Relaxed point defects in NaCuCdGeS4 (I-4)

Each is one defect in a periodic cell, named by the atoms that it adds and removes. Nearby atoms may have rearranged, and its site needn't be the most stable one. Unless it was free, the lattice is the bulk crystal's, which may come from another functional.

S in place of one Cu atom (Cd6Cu5Ge6Na6S25, charge +1), loosely relaxed in r2SCAN:
48
Lattice="2.8164 -8.4493 -5.5769 2.8164 8.4493 -5.5769 8.4493 -2.8164 5.5769" pbc="T T T"
Cd 5.634 -2.702 -8.499
S 7.083 -1.027 -7.271
S 4.228 1.03 -7.31
S 4.135 -4.298 -7.097
Na 8.344 -2.767 -5.772
Na 2.966 2.636 -5.666
Cu 5.45 -5.353 -5.577
Na 13.989 -2.818 -5.601
Na 8.358 2.513 -5.456
Na 2.941 -2.547 -5.448
S 5.49 -0.061 -4.604
S 10.132 -1.463 -4.356
S 4.566 -7.059 -4.349
S 12.32 -4.307 -4.319
S 4.505 4.201 -4.212
S 6.725 -4.116 -4.147
S 6.751 1.199 -3.576
S 4.39 -1.288 -3.377
Ge 5.706 -8.466 -2.993
Cd 2.83 -5.74 -2.984
Ge 11.259 -2.863 -2.996
Cd 8.471 -5.618 -2.842
Ge 11.287 2.741 -2.83
Ge 5.511 2.986 -2.677
Cd 8.78 -0.379 -2.571
Ge 5.747 -3.001 -2.527
Cd 2.423 0.333 -2.341
S 7.041 -7.308 -1.587
S 9.881 -9.516 -1.51
S 9.896 -3.939 -1.549
S 9.912 1.591 -1.456
S 7.117 4.002 -1.549
S 4.212 -4.137 -1.398
S 1.365 -1.773 -1.395
S 7.129 -1.818 -1.256
S 4.131 1.94 -1.299
Na 5.638 0.077 -0.258
Cu 8.459 -8.381 -0.101
Cu 8.407 2.733 -0.147
Cu 2.864 -2.882 -0.032
Cu 8.602 -2.916 0.086
S 4.046 -1.389 1.231
S 9.632 -7.014 1.338
S 7.255 1.41 1.317
S 7.336 -4.326 1.394
S 9.577 -1.322 1.444
Cd 5.719 -2.726 2.633
Ge 8.403 0.124 2.729

Na in place of one S atom (Cd6Cu6Ge6Na7S23, charge +1), relaxed in r2SCAN:
48
Lattice="2.8164 -8.4493 -5.5769 2.8164 8.4493 -5.5769 8.4493 -2.8164 5.5769" pbc="T T T"
Cd 5.689 -2.846 -8.244
S 4.024 1.194 -7.127
S 4.15 -4.476 -6.988
S 7.094 -1.058 -6.888
Cu 5.148 -0.396 -6.08
Na 8.464 -3.002 -5.704
Cu 5.632 -5.614 -5.631
Cu 11.188 0.035 -5.61
Na 3.037 3.027 -5.361
Na 8.181 2.872 -5.345
S 12.502 -4.301 -4.157
S 6.697 -4.207 -4.163
S 10.108 -1.483 -4.228
S 4.481 -6.999 -4.127
S 4.497 -1.282 -4.129
S 4.659 4.448 -4.01
Na 7.014 -0.047 -3.924
Ge 11.269 -2.935 -2.957
Ge 5.849 2.708 -3.041
Ge 5.612 -8.363 -2.761
Cd 2.803 -5.581 -2.832
Ge 5.586 -2.834 -2.815
Cd 8.334 -5.646 -2.75
Cd 2.768 0.181 -2.747
Cd 9.361 -0.685 -1.917
S 4.246 1.845 -1.557
S 9.805 -9.503 -1.477
S 9.808 -3.9 -1.53
S 1.419 -1.619 -1.518
S 6.944 -1.593 -1.48
S 7.154 3.918 -1.53
S 4.16 -3.87 -1.438
S 9.92 1.714 -1.429
S 6.901 -7.205 -1.318
Cu 8.483 -2.669 -0.066
Na 11.197 -5.548 0.029
Cu 2.818 -2.658 -0.001
Na 5.558 0.163 -0.038
Cu 8.454 2.815 -0.027
S 9.533 -7.053 1.41
S 7.349 -4.188 1.366
S 9.559 -1.248 1.365
S 7.271 1.513 1.443
S 3.952 -1.266 1.474
Ge 8.471 -5.594 2.733
Cd 5.629 -2.779 2.77
Ge 8.378 0.095 2.768
Na 8.439 -2.759 5.521

Na in place of one S atom (Cd6Cu6Ge6Na7S23, charge +3), relaxed in r2SCAN:
48
Lattice="2.8164 -8.4493 -5.5769 2.8164 8.4493 -5.5769 8.4493 -2.8164 5.5769" pbc="T T T"
Cd 5.54 -2.744 -8.337
S 4.248 1.097 -7.061
S 4.268 -4.504 -7.004
S 7.194 -1.271 -7.008
Cu 5.395 -0.503 -6.021
Na 2.908 2.976 -5.655
Na 2.86 -8.351 -5.631
Cu 5.709 -5.624 -5.582
Na 8.656 -2.903 -5.493
Na 8.351 2.818 -5.517
S 12.48 -4.244 -4.265
S 10.338 -1.422 -4.207
S 4.521 4.385 -4.196
S 4.561 -7.037 -4.145
S 6.778 -4.191 -4.139
S 4.529 -1.296 -4.135
Na 6.28 0.544 -3.099
Cd 2.831 -5.655 -2.867
Ge 11.38 -2.891 -2.898
Cd 2.562 -0.052 -2.931
Ge 5.654 -8.448 -2.804
Ge 5.584 -2.858 -2.819
Cd 8.387 -5.627 -2.682
Ge 5.179 3.439 -2.375
Cd 9.1 -0.74 -2.18
S 4.194 1.669 -1.556
S 9.71 1.675 -1.626
S 7.163 3.841 -1.603
S 9.877 -9.518 -1.498
S 4.164 -3.933 -1.476
S 9.86 -3.842 -1.52
S 1.317 -1.71 -1.476
S 6.976 -7.312 -1.388
S 6.868 -1.618 -1.406
Cu 8.519 -8.355 -0.084
Na 11.252 -5.578 -0.05
Cu 2.843 -2.674 -0.085
Cu 8.5 -2.656 -0.072
Cu 8.489 2.759 -0.037
Na 5.618 0.175 0.174
S 7.367 -4.195 1.332
S 9.593 -1.242 1.331
S 9.603 -7.031 1.4
S 3.961 -1.377 1.412
S 7.352 1.543 1.518
Ge 8.427 -5.651 2.684
Cd 5.738 -2.711 2.654
Ge 8.461 0.077 2.78

Na in place of one S atom (Cd6Cu6Ge6Na7S23, charge -1), relaxed in r2SCAN:
48
Lattice="2.8164 -8.4493 -5.5769 2.8164 8.4493 -5.5769 8.4493 -2.8164 5.5769" pbc="T T T"
Ge 8.453 -0.016 -8.35
Cd 5.768 -2.979 -8.269
Cd 5.542 2.751 -8.323
S 4.266 -4.647 -7.019
S 7.233 -1.313 -6.969
S 4.28 1.029 -6.84
Cu 5.427 -0.656 -5.921
Cu 5.63 -5.899 -5.626
Na 13.868 -2.844 -5.552
Na 8.097 2.653 -5.301
Na 8.401 -2.571 -4.944
S 6.63 -4.383 -4.187
S 4.392 -1.547 -4.155
S 4.502 4.28 -4.203
S 4.401 -7.141 -4.099
S 10.611 -1.48 -4.135
S 12.503 -4.412 -3.943
Cd 8.892 0.489 -3.516
Na 6.113 0.245 -3.186
Ge 5.954 3.002 -2.882
Cd 8.416 -5.663 -2.825
Ge 5.538 -3.022 -2.77
Cd 2.774 0.2 -2.822
Ge 11.408 -2.922 -2.714
Cd 8.393 5.659 -2.645
S 6.978 -1.808 -1.629
S 9.842 -9.458 -1.478
S 9.803 -3.927 -1.475
S 1.46 -1.478 -1.459
S 4.363 1.692 -1.531
S 6.951 -7.229 -1.407
S 4.096 -4.021 -1.372
S 9.919 1.925 -1.361
S 6.894 4.274 -1.158
Na 11.188 -5.734 -0.154
Cu 8.302 -2.818 -0.059
Na 11.229 0.075 -0.066
Cu 8.507 -8.215 -0.035
Cu 2.76 -2.694 -0.001
Na 5.716 -0.074 -0.005
Cu 8.412 3.028 -0.003
S 9.494 -1.377 1.317
S 7.219 -4.19 1.442
S 3.973 -1.367 1.447
S 7.339 1.467 1.394
S 9.577 -6.931 1.539
Ge 8.446 0.03 2.717
Ge 8.456 -5.453 2.852

Na in place of one S atom (Cd6Cu6Ge6Na7S23, charge -3), relaxed in r2SCAN:
48
Lattice="2.8164 -8.4493 -5.5769 2.8164 8.4493 -5.5769 8.4493 -2.8164 5.5769" pbc="T T T"
Cd 5.488 -2.725 -8.217
S 4.038 1.298 -7.257
S 7.15 -1.019 -6.954
S 4.14 -4.456 -6.866
Cu 5.026 -0.562 -6.529
Cu 5.629 -5.595 -5.504
Na 8.269 -2.905 -5.481
Na 2.915 -2.558 -5.378
Cu 5.765 5.441 -5.439
Na 6.219 1.344 -5.254
S 4.726 -0.908 -4.379
Na 8.964 2.064 -4.438
S 10.03 -1.358 -4.266
S 12.417 -4.153 -4.188
S 4.514 -7.105 -4.122
S 6.706 -4.31 -3.968
S 4.268 4.451 -4.003
Ge 11.145 -2.723 -3.005
Cd 7.469 -0.145 -2.949
Cd 3.045 0.216 -2.918
Ge 5.724 2.857 -2.917
Ge 5.746 -8.431 -2.795
Cd 8.466 -5.619 -2.793
Cd 3.001 -5.537 -2.699
Ge 5.173 -3.154 -2.516
S 9.935 1.866 -1.637
S 9.897 -3.883 -1.524
S 1.893 -1.693 -1.508
S 9.943 -9.595 -1.423
S 7.093 -7.28 -1.388
S 4.247 1.842 -1.393
S 7.049 4.097 -1.401
S 6.715 -2.014 -1.201
S 4.27 -4.738 -0.659
Cu 8.541 -2.756 -0.061
Na 0.19 -0.165 -0.132
Na 11.184 0.216 -0.054
Cu 8.553 2.922 -0.125
Cu 8.526 -8.457 0.013
Na 5.7 0.11 -0.049
S 4.062 -1.385 1.443
S 9.616 -1.306 1.441
S 7.424 1.486 1.445
S 9.737 -7.036 1.454
S 7.591 -4.16 1.486
Cd 5.728 -2.86 2.781
Ge 8.485 0.056 2.817
Ge 8.735 -5.538 2.864

Na in place of one S atom (Cd6Cu6Ge6Na7S23, charge +2, atomic moments summing to 0.7 μB), relaxed in r2SCAN:
48
Lattice="2.8164 -8.4493 -5.5769 2.8164 8.4493 -5.5769 8.4493 -2.8164 5.5769" pbc="T T T"
Cd 5.677 -2.808 -8.256
S 4.038 1.181 -7.126
S 4.185 -4.472 -7.013
S 7.103 -1.084 -6.894
Cu 5.166 -0.401 -6.079
Na 8.469 -3.016 -5.692
Cu 5.567 -5.604 -5.594
Cu 11.194 0.035 -5.61
Na 8.234 2.927 -5.382
Na 3.024 3.034 -5.388
S 12.506 -4.301 -4.176
S 10.121 -1.495 -4.238
S 4.478 -7.031 -4.114
S 6.695 -4.209 -4.143
S 4.506 -1.267 -4.126
S 4.656 4.451 -4.034
Na 7.025 -0.049 -3.919
Ge 11.273 -2.939 -2.957
Ge 5.732 2.784 -2.908
Ge 5.628 -8.381 -2.751
Cd 2.792 -5.592 -2.836
Ge 5.584 -2.82 -2.811
Cd 2.731 0.142 -2.791
Cd 8.342 -5.648 -2.724
Cd 9.361 -0.709 -1.93
S 9.822 -9.491 -1.471
S 4.143 -3.857 -1.454
S 9.822 -3.906 -1.524
S 1.406 -1.628 -1.509
S 6.94 -1.596 -1.475
S 9.895 1.702 -1.452
S 4.163 1.842 -1.516
S 7.188 3.912 -1.542
S 6.903 -7.218 -1.311
Cu 8.49 -2.673 -0.075
Na 11.219 -5.56 0.027
Cu 2.806 -2.65 -0.013
Na 5.569 0.168 -0.033
Cu 8.458 2.82 -0.027
S 9.563 -1.248 1.348
S 9.537 -7.051 1.403
S 7.375 -4.179 1.377
S 3.963 -1.277 1.469
S 7.278 1.517 1.454
Ge 8.47 -5.611 2.733
Cd 5.673 -2.748 2.741
Ge 8.388 0.085 2.758
Na 8.438 -2.757 5.516

Na in place of one S atom (Cd6Cu6Ge6Na7S23, charge -2, atomic moments summing to 0.5 μB), loosely relaxed in r2SCAN:
48
Lattice="2.8164 -8.4493 -5.5769 2.8164 8.4493 -5.5769 8.4493 -2.8164 5.5769" pbc="T T T"
Cd 5.541 -2.781 -8.291
S 3.991 1.37 -7.309
S 7.111 -1.037 -7.021
S 4.182 -4.424 -6.839
Cu 5.034 -0.451 -6.561
Na 8.208 -2.968 -5.597
Cu 5.661 -5.548 -5.469
Cu 11.246 -0.015 -5.547
Cu 5.736 5.391 -5.459
Na 6.032 1.608 -5.311
Na 3.057 -2.521 -5.229
Na 8.924 2.074 -4.507
S 4.838 -0.708 -4.367
S 9.912 -1.391 -4.251
S 4.512 -7.097 -4.169
S 12.435 -4.121 -4.174
S 4.377 4.275 -3.98
S 6.744 -4.291 -3.92
Cd 7.418 -0.475 -3.239
Ge 11.105 -2.741 -2.975
Ge 5.723 -8.429 -2.835
Cd 2.965 -5.516 -2.802
Cd 3.075 0.236 -2.821
Ge 5.836 2.779 -2.781
Cd 8.502 -5.615 -2.738
Ge 5.192 -3.136 -2.532
S 9.908 1.825 -1.649
S 1.852 -1.756 -1.54
S 9.913 -9.561 -1.373
S 7.054 -7.29 -1.412
S 9.948 -3.906 -1.434
S 6.795 -1.942 -1.263
S 4.321 1.834 -1.293
S 7.107 4.087 -1.344
S 4.317 -4.671 -0.789
Na 0.183 -0.163 -0.184
Cu 8.615 2.892 -0.077
Cu 8.545 -2.749 -0.029
Na 11.107 0.184 -0.01
Na 5.749 0.068 0.055
S 9.686 -7.001 1.379
S 4.02 -1.425 1.431
S 7.526 -4.15 1.484
S 9.61 -1.345 1.538
S 7.461 1.496 1.492
Ge 8.675 -5.555 2.825
Cd 5.717 -2.821 2.812
Ge 8.494 0.068 2.882

Na in place of one Ge atom (Cd6Cu6Ge5Na7S24, charge -3), relaxed in r2SCAN:
48
Lattice="2.8164 -8.4493 -5.5769 2.8164 8.4493 -5.5769 8.4493 -2.8164 5.5769" pbc="T T T"
Cd 5.841 -3.041 -8.526
Ge 8.425 -0.042 -8.347
Cd 5.523 2.847 -8.085
S 7.061 -1.275 -7.096
S 4.257 -4.516 -7.043
S 4.198 1.027 -6.847
Na 2.829 -8.402 -5.552
Cu 5.719 -0.177 -5.619
Cu 5.462 -5.751 -5.512
Na 8.413 -2.682 -5.346
S 4.407 4.222 -4.523
S 6.972 1.204 -4.396
S 6.665 -4.292 -4.154
S 4.488 -1.451 -4.157
S 10.307 -1.389 -4.053
S 12.543 -4.24 -3.996
S 4.364 -7.002 -3.916
Cd 8.444 -5.676 -2.911
Cd 8.462 0.027 -2.938
Ge 5.609 -2.832 -2.805
Cd 2.895 0.1 -2.755
Na 5.694 2.78 -2.77
Ge 11.346 -2.868 -2.741
Cd 8.347 5.616 -2.671
S 1.334 -1.571 -1.573
S 9.895 -9.537 -1.484
S 7.095 -7.354 -1.479
S 9.83 -3.992 -1.486
S 7.098 -1.724 -1.528
S 9.757 1.787 -1.511
S 4.182 -3.815 -1.381
S 4.064 1.502 -1.182
S 7.117 4.225 -1.139
Na 5.643 -5.619 -0.093
Cu 2.688 -2.625 -0.052
Na 11.087 0.018 -0.136
Cu 8.529 -8.422 -0.005
Na 11.259 -5.677 -0.028
Cu 8.435 -2.839 -0.032
Na 5.718 -0.056 -0.007
Cu 8.547 2.993 0.047
S 7.265 -4.182 1.402
S 3.923 -1.375 1.418
S 9.549 -1.416 1.408
S 7.415 1.449 1.382
S 9.583 -7.029 1.503
Ge 8.38 -5.579 2.759
Ge 8.484 0.026 2.76

Na in place of one Ge atom (Cd6Cu6Ge5Na7S24, charge -2, atomic moments summing to 0.8 μB), relaxed in r2SCAN:
48
Lattice="2.8164 -8.4493 -5.5769 2.8164 8.4493 -5.5769 8.4493 -2.8164 5.5769" pbc="T T T"
Cd 5.79 -3.014 -8.52
Ge 8.434 -0.029 -8.343
Cd 5.523 2.849 -8.092
S 7.08 -1.287 -7.096
S 4.266 -4.52 -7.033
S 4.206 1.007 -6.867
Cu 5.737 -0.196 -5.637
Na 2.826 -8.395 -5.547
Cu 5.477 -5.775 -5.512
Na 8.425 -2.703 -5.348
S 4.384 4.252 -4.509
S 6.967 1.194 -4.425
S 6.668 -4.29 -4.149
S 4.489 -1.447 -4.15
S 12.505 -4.23 -4.023
S 10.295 -1.387 -4.048
S 4.364 -7.004 -3.914
Cd 8.439 -5.675 -2.887
Cd 8.441 0.009 -2.934
Ge 5.617 -2.828 -2.803
Na 5.726 2.797 -2.783
Ge 11.189 2.867 -2.812
Ge 11.316 -2.868 -2.735
Cd 2.875 0.082 -2.749
Cd 8.398 5.668 -2.702
S 9.905 -9.517 -1.468
S 7.094 -7.36 -1.469
S 9.826 -3.994 -1.471
S 7.09 -1.721 -1.515
S 1.324 -1.589 -1.543
S 9.747 1.762 -1.507
S 4.186 -3.816 -1.39
S 4.062 1.533 -1.222
S 7.176 4.253 -1.169
Na 5.652 -5.61 -0.099
Na 11.101 -0.008 -0.136
Cu 8.529 -8.422 0.005
Na 11.254 -5.686 -0.015
Cu 8.433 -2.835 -0.031
Cu 2.687 -2.638 -0.043
Na 5.706 -0.033 -0.026
Cu 8.538 2.97 0.025
S 7.272 -4.185 1.408
S 3.927 -1.362 1.414
S 9.549 -1.424 1.416
S 7.408 1.441 1.396
S 9.568 -7.031 1.519
Ge 8.496 0.02 2.766

Cu in place of one S atom (Cd6Cu7Ge6Na6S23, charge +3), loosely relaxed in r2SCAN:
48
Lattice="2.8164 -8.4493 -5.5769 2.8164 8.4493 -5.5769 8.4493 -2.8164 5.5769" pbc="T T T"
Cd 5.731 -2.81 -8.362
S 4.279 1.152 -7.093
S 4.305 -4.468 -7.013
S 7.204 -1.232 -6.984
Cu 5.457 -0.347 -5.957
Na 2.859 -2.655 -5.657
Na 2.89 2.934 -5.671
Na 8.59 -2.963 -5.551
Cu 5.49 -5.6 -5.473
Na 8.239 2.659 -5.368
S 10.343 -1.467 -4.289
S 12.515 -4.291 -4.168
S 4.613 4.234 -4.197
S 4.517 -7.126 -4.137
S 6.781 -4.237 -4.115
S 4.634 -1.235 -4.104
Cd 2.878 -5.594 -2.867
Ge 11.38 -2.864 -2.88
Ge 5.7 -8.467 -2.777
Ge 5.686 -2.843 -2.792
Cd 2.49 0.048 -2.817
Cu 5.266 0.446 -2.816
Ge 5.581 2.92 -2.718
Cd 8.462 -5.609 -2.648
Cd 8.938 -0.431 -2.543
S 9.825 1.719 -1.611
S 7.191 3.898 -1.58
S 9.904 -9.517 -1.521
S 4.272 -3.922 -1.45
S 9.85 -3.77 -1.501
S 1.385 -1.747 -1.488
S 6.924 -1.476 -1.475
S 6.999 -7.282 -1.386
S 4.134 1.773 -1.401
Cu 8.543 -8.363 -0.097
Cu 2.844 -2.791 -0.057
Cu 8.411 -2.609 -0.085
Cu 8.502 2.852 -0.055
Na 5.625 0.183 0.221
S 9.67 -7.006 1.341
S 7.369 -4.222 1.268
S 9.578 -1.245 1.334
S 3.962 -1.409 1.418
S 7.391 1.571 1.507
Ge 8.476 -5.638 2.634
Cd 5.768 -2.751 2.638
Ge 8.48 0.095 2.769
Na 8.437 -2.803 5.503

Cu in place of one S atom (Cd6Cu7Ge6Na6S23, charge -1), relaxed in r2SCAN:
48
Lattice="2.8164 -8.4493 -5.5769 2.8164 8.4493 -5.5769 8.4493 -2.8164 5.5769" pbc="T T T"
Cd 5.595 -2.889 -8.371
Cd 5.645 2.866 -8.298
S 7.202 -1.316 -7.059
S 4.108 -4.465 -6.956
S 4.272 1.077 -6.989
Cu 5.513 -0.458 -5.947
Cu 5.482 -5.571 -5.454
Na 8.578 -2.925 -5.462
Na 2.936 -2.658 -5.373
Na 8.095 2.467 -5.186
S 4.424 4.36 -4.221
S 4.431 -7.082 -4.067
S 12.391 -4.303 -4.139
S 6.713 -4.22 -4.075
S 10.289 -1.447 -4.11
S 4.683 -1.167 -3.946
Cu 6.131 0.618 -3.775
Cd 8.461 0.147 -3.114
Ge 5.518 2.716 -2.995
Ge 5.67 -8.456 -2.791
Ge 11.325 -2.87 -2.794
Cd 8.411 5.58 -2.827
Cd 8.42 -5.64 -2.709
Ge 5.739 -2.818 -2.624
Cd 2.773 0.219 -2.641
S 6.983 3.897 -1.576
S 9.8 -9.58 -1.467
S 1.469 -1.644 -1.507
S 6.964 -7.28 -1.36
S 9.915 -3.968 -1.41
S 9.922 1.711 -1.421
S 4.272 -3.967 -1.331
S 7.145 -1.734 -1.338
S 4.112 1.872 -1.313
Na 5.685 0.107 -0.157
Cu 8.399 2.834 -0.092
Cu 8.469 -8.406 0.001
Cu 2.853 -2.734 -0.003
Na 11.258 -0.03 0.002
Na 11.231 5.593 -0.027
Cu 8.477 -2.908 0.068
S 7.283 -4.335 1.393
S 4.021 -1.31 1.386
S 9.629 -7.022 1.453
S 9.517 -1.375 1.464
S 7.29 1.459 1.451
Ge 8.46 -5.63 2.802
Ge 8.378 0.032 2.8

Cu in place of one S atom (Cd6Cu7Ge6Na6S23, charge -3), loosely relaxed in r2SCAN:
48
Lattice="2.8164 -8.4493 -5.5769 2.8164 8.4493 -5.5769 8.4493 -2.8164 5.5769" pbc="T T T"
Cd 5.422 -2.847 -8.557
Cd 5.708 2.83 -8.101
S 7.267 -1.509 -7.276
S 4.063 -4.443 -7.008
S 5.179 1.467 -6.104
Cu 6.058 -0.583 -5.764
Cu 5.36 -5.558 -5.472
Na 8.443 -2.941 -5.4
Na 2.873 -2.679 -5.38
Na 8.108 2.559 -5.389
S 12.287 -4.249 -4.225
S 10.219 -1.495 -4.249
S 4.352 4.372 -4.232
S 4.375 -7.089 -4.059
Cu 6.228 1.083 -4.104
S 6.628 -4.268 -4.042
S 4.697 -1.24 -3.999
Cd 8.356 0.042 -3.418
Ge 5.524 2.837 -2.888
Ge 5.675 -8.478 -2.842
Ge 11.254 2.787 -2.794
Cd 8.393 5.615 -2.849
Cd 8.428 -5.639 -2.708
Ge 11.455 -2.678 -2.656
Cd 2.845 0.21 -2.725
Ge 5.738 -2.754 -2.642
S 1.445 -1.616 -1.554
S 9.808 -9.566 -1.512
S 9.861 1.653 -1.517
S 6.977 4.025 -1.496
S 6.972 -7.314 -1.415
S 9.858 -4.047 -1.434
S 7.237 -1.695 -1.437
S 4.307 -3.816 -1.304
S 4.038 1.909 -1.29
Na 5.734 0.147 -0.34
Na 11.34 -0.119 -0.207
Cu 8.414 2.813 -0.156
Cu 8.459 -8.428 0.011
Cu 8.497 -2.93 0.023
Cu 2.785 -2.683 0.028
Na 11.193 5.586 -0.036
S 4.071 -1.252 1.291
S 7.268 -4.328 1.384
S 9.562 -1.368 1.396
S 7.274 1.429 1.384
S 9.659 -7.107 1.528
Ge 8.384 0.026 2.733

Cu in place of one S atom (Cd6Cu7Ge6Na6S23, charge +2, atomic moments summing to 0.8 μB), relaxed in r2SCAN:
48
Lattice="2.8164 -8.4493 -5.5769 2.8164 8.4493 -5.5769 8.4493 -2.8164 5.5769" pbc="T T T"
Cd 5.802 -2.899 -8.4
S 4.298 -4.496 -7.029
S 7.147 -1.204 -7.005
S 4.236 1.171 -7.05
Cu 5.443 -0.324 -5.913
Cu 5.577 -5.67 -5.561
Na 2.923 -2.645 -5.64
Cu 5.604 5.616 -5.618
Na 8.523 -2.872 -5.514
Na 8.148 2.625 -5.327
S 10.326 -1.43 -4.253
S 4.638 4.11 -4.178
S 4.487 -7.09 -4.141
S 12.508 -4.276 -4.101
S 6.743 -4.24 -4.139
S 4.62 -1.176 -4.05
Cd 2.827 -5.59 -2.857
Ge 5.653 -8.453 -2.791
Ge 5.631 -2.856 -2.817
Ge 11.343 -2.847 -2.833
Cd 2.642 0.138 -2.753
Cu 5.975 0.315 -2.846
Ge 5.771 2.677 -2.819
Cd 8.436 -5.618 -2.684
Cd 8.826 -0.178 -2.718
S 9.831 1.821 -1.6
S 9.861 -9.52 -1.534
S 9.823 -3.806 -1.48
S 1.413 -1.697 -1.512
S 6.951 -1.483 -1.546
S 7.075 3.964 -1.488
S 6.956 -7.266 -1.388
S 4.248 -3.931 -1.436
S 4.217 1.679 -1.412
Cu 8.525 -8.341 -0.109
Cu 8.406 -2.628 -0.079
Na 11.27 0.145 -0.091
Cu 8.475 2.927 -0.033
Na 5.629 0.09 0.219
S 9.65 -6.965 1.329
S 7.305 -4.2 1.258
S 3.904 -1.423 1.428
S 9.568 -1.281 1.356
S 7.377 1.556 1.482
Ge 8.482 -5.562 2.624
Cd 5.662 -2.813 2.715
Ge 8.467 0.078 2.761
Na 8.414 -2.807 5.501

Cu in place of one S atom (Cd6Cu7Ge6Na6S23, charge -2, atomic moments summing to 0.6 μB), relaxed in r2SCAN:
48
Lattice="2.8164 -8.4493 -5.5769 2.8164 8.4493 -5.5769 8.4493 -2.8164 5.5769" pbc="T T T"
Cd 5.415 -2.871 -8.606
S 7.238 -1.516 -7.299
S 4.076 -4.439 -7.012
S 5.383 1.594 -6.142
Cu 5.831 -0.559 -5.994
Na 2.962 2.585 -5.809
Cu 11.241 -0.012 -5.58
Cu 5.412 -5.522 -5.497
Na 8.464 -2.942 -5.456
Cu 5.586 5.689 -5.549
Na 2.921 -2.641 -5.374
Na 8.023 2.556 -5.434
S 12.256 -4.189 -4.195
S 10.094 -1.411 -4.2
S 4.387 4.279 -4.207
S 4.414 -7.097 -4.135
S 6.664 -4.233 -4.056
Cu 6.13 0.91 -4.053
S 4.789 -1.122 -4.025
Cd 8.4 0.147 -3.085
Ge 5.658 -8.484 -2.862
Ge 5.583 2.783 -2.856
Ge 11.262 2.779 -2.813
Cd 2.947 -5.57 -2.663
Cd 8.414 -5.642 -2.682
Ge 5.78 -2.716 -2.666
Cd 2.814 0.214 -2.702
Ge 11.384 -2.631 -2.631
S 1.455 -1.653 -1.558
S 9.796 -9.578 -1.496
S 7.009 3.98 -1.504
S 6.931 -7.323 -1.416
S 9.848 -4.037 -1.418
S 4.322 -3.774 -1.371
S 7.238 -1.653 -1.398
S 9.911 1.657 -1.439
S 4.087 1.895 -1.304
Na 5.692 0.119 -0.225
Cu 8.411 2.817 -0.102
Na 11.192 5.56 -0.051
Cu 8.491 -2.934 0.047
S 4.036 -1.307 1.304
S 7.243 -4.365 1.369
S 9.554 -1.372 1.406
S 7.276 1.435 1.415
S 9.641 -7.096 1.473
Cd 5.593 -2.841 2.718
Ge 8.378 0.022 2.755

Cu in place of one Ge atom (Cd6Cu7Ge5Na6S24, charge -3), relaxed in r2SCAN:
48
Lattice="2.8164 -8.4493 -5.5769 2.8164 8.4493 -5.5769 8.4493 -2.8164 5.5769" pbc="T T T"
Na 5.637 -0.003 -11.147
Cd 5.789 -2.944 -8.511
Ge 8.444 -0.013 -8.36
Cd 5.596 2.826 -8.214
S 7.047 -1.164 -7.055
S 4.218 -4.493 -7.036
S 4.209 1.073 -6.942
Cu 5.585 -5.7 -5.586
Na 8.45 -2.864 -5.59
Cu 5.708 -0.032 -5.563
Cu 5.545 5.723 -5.566
Na 2.821 2.845 -5.534
Na 8.386 2.805 -5.543
S 6.699 -4.259 -4.152
S 6.761 1.374 -4.178
S 4.559 4.207 -4.238
S 12.442 -4.243 -4.067
S 4.501 -1.426 -4.139
S 10.171 -1.429 -4.137
S 4.441 -7.013 -4.039
Cd 8.444 -5.646 -2.866
Cd 8.382 0.056 -2.945
Ge 5.623 -2.818 -2.793
Ge 11.289 -2.83 -2.785
Cu 5.648 2.801 -2.758
Ge 11.241 2.821 -2.794
Cd 2.907 0.108 -2.689
Cd 8.346 5.563 -2.662
S 9.863 -9.564 -1.466
S 9.832 -3.957 -1.467
S 7.077 -1.714 -1.48
S 1.394 -1.644 -1.521
S 9.857 1.674 -1.469
S 7.054 -7.305 -1.449
S 4.202 -3.871 -1.401
S 4.194 1.7 -1.381
S 7.06 3.944 -1.385
Na 5.658 0.034 -0.083
Cu 8.464 -8.449 -0.008
Na 11.25 -5.636 0
Cu 8.437 -2.828 0
Cu 8.498 2.895 -0.022
S 7.309 -4.226 1.432
S 3.962 -1.354 1.427
S 9.556 -1.415 1.435
S 7.367 1.431 1.405
S 9.585 -7.064 1.468
Ge 8.459 0.014 2.775

Cu in place of one Ge atom (Cd6Cu7Ge5Na6S24, charge -2, atomic moments summing to 0.9 μB), relaxed in r2SCAN:
48
Lattice="2.8164 -8.4493 -5.5769 2.8164 8.4493 -5.5769 8.4493 -2.8164 5.5769" pbc="T T T"
Cd 5.785 -2.943 -8.479
Ge 8.445 -0.009 -8.352
Cd 5.6 2.826 -8.231
S 4.231 -4.508 -7.039
S 7.054 -1.171 -7.039
S 4.206 1.072 -6.963
Cu 5.586 -5.704 -5.58
Na 8.472 -2.869 -5.576
Na 14.077 -2.81 -5.569
Cu 5.702 -0.034 -5.578
Na 8.407 2.835 -5.553
Cu 5.564 5.699 -5.559
Na 2.81 2.829 -5.549
S 6.738 1.403 -4.213
S 4.573 4.187 -4.239
S 6.711 -4.255 -4.147
S 12.443 -4.247 -4.073
S 4.5 -1.421 -4.14
S 10.158 -1.415 -4.123
S 4.447 -7.024 -4.042
Cd 8.366 0.071 -2.922
Cd 8.441 -5.652 -2.842
Ge 5.631 -2.812 -2.801
Ge 11.278 -2.834 -2.787
Cu 5.651 2.802 -2.768
Ge 11.246 2.821 -2.789
Cd 2.882 0.079 -2.704
Cd 8.38 5.588 -2.69
S 9.861 -9.553 -1.458
S 9.836 -3.959 -1.464
S 1.394 -1.664 -1.484
S 7.07 -1.701 -1.478
S 9.844 1.684 -1.464
S 7.045 -7.312 -1.435
S 4.212 -3.87 -1.419
S 4.175 1.705 -1.407
S 7.081 3.955 -1.41
Na 5.635 0.039 -0.078
Cu 8.46 -8.448 0.002
Na 11.256 -5.648 -0.002
Cu 8.438 -2.823 -0.012
Cu 8.494 2.891 -0.022
S 7.327 -4.217 1.442
S 3.957 -1.36 1.438
S 9.552 -1.423 1.439
S 7.359 1.424 1.41
S 9.578 -7.06 1.474
Ge 8.455 0.007 2.773
